Relaxed crystal structures

PdTe2 (P-3m1), relaxed in r2SCAN+D4:
{"group": "P-3m1", "cell": {"a": 4.056, "c": 5.174}, "sites": [["Pd", "1a", 0, 0, 0], ["Te", "2d", "1/3", "2/3", 0.2649]]}

ZnPd3F8 (Cmmm), relaxed in r2SCAN+rVV10:
{"group": "Cmmm", "cell": {"a": 6.965, "b": 6.93, "c": 6.592}, "sites": [["Zn", "2a", 0, 0, 0], ["Pd", "2d", 0, 0, 0.5], ["Pd", "4l", 0, 0.5, 0.2447], ["F", "4g", 0.2895, 0, 0], ["F", "4h", 0.304, 0, 0.5], ["F", "8n", 0, 0.1893, 0.2372]]}

Ag2Pd7F18 (P21/c), relaxed in r2SCAN+rVV10:
{"group": "P2_1/c", "cell": {"a": 23.926, "b": 5.255, "c": 5.441, "beta": 94.9}, "sites": [["Pd", "2a", 0, 0, 0], ["Pd", "4e", 0.1097, 0.5003, 0.041], ["Pd", "4e", 0.2196, 0.0016, 0.0818], ["Pd", "4e", 0.3286, 0.5034, 0.1283], ["Ag", "4e", 0.4431, 0.003, 0.2445], ["F", "4e", 0.0334, 0.6537, 0.1737], ["F", "4e", 0.0763, 0.3462, 0.6898], ["F", "4e", 0.1431, 0.653, 0.3926], ["F", "4e", 0.1859, 0.3466, 0.9079], ["F", "4e", 0.252, 0.6536, 0.2518], ["F", "4e", 0.2953, 0.3446, 0.7794], ["F", "4e", 0.3623, 0.671, 0.462], ["F", "4e", 0.404, 0.3201, 1.0495], ["F", "4e", 0.4808, 0.7299, 0.4808]]}

AgF2 (Pbca), relaxed in r2SCAN+rVV10:
{"group": "Pbca", "cell": {"a": 5.699, "b": 5.107, "c": 5.605}, "sites": [["Ag", "4a", 0, 0, 0], ["F", "8c", 0.3692, 0.3188, 0.3066]]}

Pd4SbTe6I (P3m1), relaxed in r2SCAN+rVV10:
{"group": "P3m1", "cell": {"a": 8.098, "c": 5.352}, "sites": [["Pd", "1a", 0, 0, 0], ["Pd", "3d", 0.5004, 0.4996, 0.0152], ["Sb", "1c", "2/3", "1/3", 0.257], ["Te", "3d", 0.1634, 0.8366, 0.263], ["I", "1b", "1/3", "2/3", 0.7087], ["Te", "3d", 0.8297, 0.1703, 0.7578]]}

NiPdTe2Se2 (Pm), relaxed in r2SCAN+rVV10:
{"group": "Pm", "cell": {"a": 6.625, "b": 3.799, "c": 5.019, "beta": 90.12}, "sites": [["Pd", "1a", 0, 0, 0], ["Ni", "1b", 0.5006, 0.5, 0.0001], ["Te", "1a", 0.3444, 0, 0.2713], ["Te", "1b", 0.8214, 0.5, 0.2797], ["Se", "1a", 0.6517, 0, 0.7629], ["Se", "1b", 0.1841, 0.5, 0.7544]]}

NiPd2Te3Se3 (P31m), relaxed in r2SCAN+rVV10:
{"group": "P31m", "cell": {"a": 6.669, "c": 4.988}, "sites": [["Ni", "1a", 0, 0, 0], ["Pd", "2b", "1/3", "2/3", -0.0004], ["Te", "3c", 0.3212, 0, 0.2777], ["Se", "3c", 0.6831, 0, 0.754]]}

NiPd3Te4Se4 (P3m1), relaxed in r2SCAN+rVV10:
{"group": "P3m1", "cell": {"a": 7.727, "c": 4.982}, "sites": [["Ni", "1a", 0, 0, 0], ["Pd", "3d", 0.5002, 0.4998, 0.0004], ["Te", "1c", "2/3", "1/3", 0.2875], ["Te", "3d", 0.1609, 0.8391, 0.2777], ["Se", "1b", "1/3", "2/3", 0.7443], ["Se", "3d", 0.8417, 0.1583, 0.7543]]}

Ni2Pd3Te5Se5 (Cm), relaxed in r2SCAN+rVV10:
{"group": "Cm", "cell": {"a": 33.288, "b": 3.819, "c": 5.012, "beta": 89.85}, "sites": [["Pd", "2a", 0, 0, 0], ["Pd", "2a", 0.1987, 0, 0.0018], ["Pd", "2a", 0.8012, 0, -0.002], ["Ni", "2a", 0.5993, 0, 0.0021], ["Ni", "2a", 0.4007, 0, -0.0015], ["Te", "2a", 0.068, 0, 0.2725], ["Te", "2a", 0.6631, 0, 0.2816], ["Te", "2a", 0.2661, 0, 0.2835], ["Te", "2a", 0.8693, 0, 0.2683], ["Te", "2a", 0.4642, 0, 0.2786], ["Se", "2a", 0.9312, 0, 0.7621], ["Se", "2a", 0.5368, 0, 0.7547], ["Se", "2a", 0.13, 0, 0.7678], ["Se", "2a", 0.7337, 0, 0.743], ["Se", "2a", 0.338, 0, 0.7528]]}

Ni2Pd3Te5Se5 (Cm), relaxed in r2SCAN+rVV10:
{"group": "Cm", "cell": {"a": 31.493, "b": 3.77, "c": 8.445, "beta": 139.96}, "sites": [["Ni", "2a", 0.0916, 0.5, -0.4506], ["Ni", "2a", 0.5, 0.5, 0], ["Pd", "2a", 0.7981, 0, -0.2131], ["Pd", "2a", 0.4035, 0, 0.4233], ["Pd", "2a", 0.6913, 0.5, 0.1483], ["Se", "2a", 1.0153, 0, 0.322], ["Te", "2a", 0.3917, 0, 0.0714], ["Te", "2a", 0.8112, 0, 0.1424], ["Te", "2a", 0.2853, 0.5, 0.4321], ["Se", "2a", 0.5773, 0, 0.2261], ["Se", "2a", -0.0125, 0, 0.6819], ["Se", "2a", 0.4225, 0, 0.7779], ["Se", "2a", 0.6692, 0.5, 0.7854], ["Te", "2a", 0.2044, 0, 0.5034], ["Te", "2a", 0.5989, 0, 0.8726]]}

Ni2Pd3Te5Se5 (Pca21), relaxed in r2SCAN+rVV10:
{"group": "Pca2_1", "cell": {"a": 6.33, "b": 6.308, "c": 31.616}, "sites": [["Ni", "4a", -0.0087, 0.267, 0], ["Ni", "4a", -0.0102, 0.27, 0.1987], ["Pd", "4a", -0.0066, 0.2621, 0.4007], ["Pd", "4a", -0.0087, 0.26, 0.5988], ["Pd", "4a", -0.0088, 0.2576, 0.7964], ["Te", "4a", 0.6203, 0.8621, 0.1248], ["Te", "4a", 0.6241, 0.8676, 0.3232], ["Te", "4a", 0.6277, 0.8775, 0.5222], ["Te", "4a", 0.6289, 0.8791, 0.7201], ["Te", "4a", 0.6171, 0.8636, 0.9255], ["Se", "4a", 0.3828, 0.6308, 0.0723], ["Se", "4a", 0.3861, 0.6317, 0.2716], ["Se", "4a", 0.3748, 0.6201, 0.4779], ["Se", "4a", 0.3747, 0.6197, 0.6759], ["Se", "4a", 0.3781, 0.6272, 0.874]]}
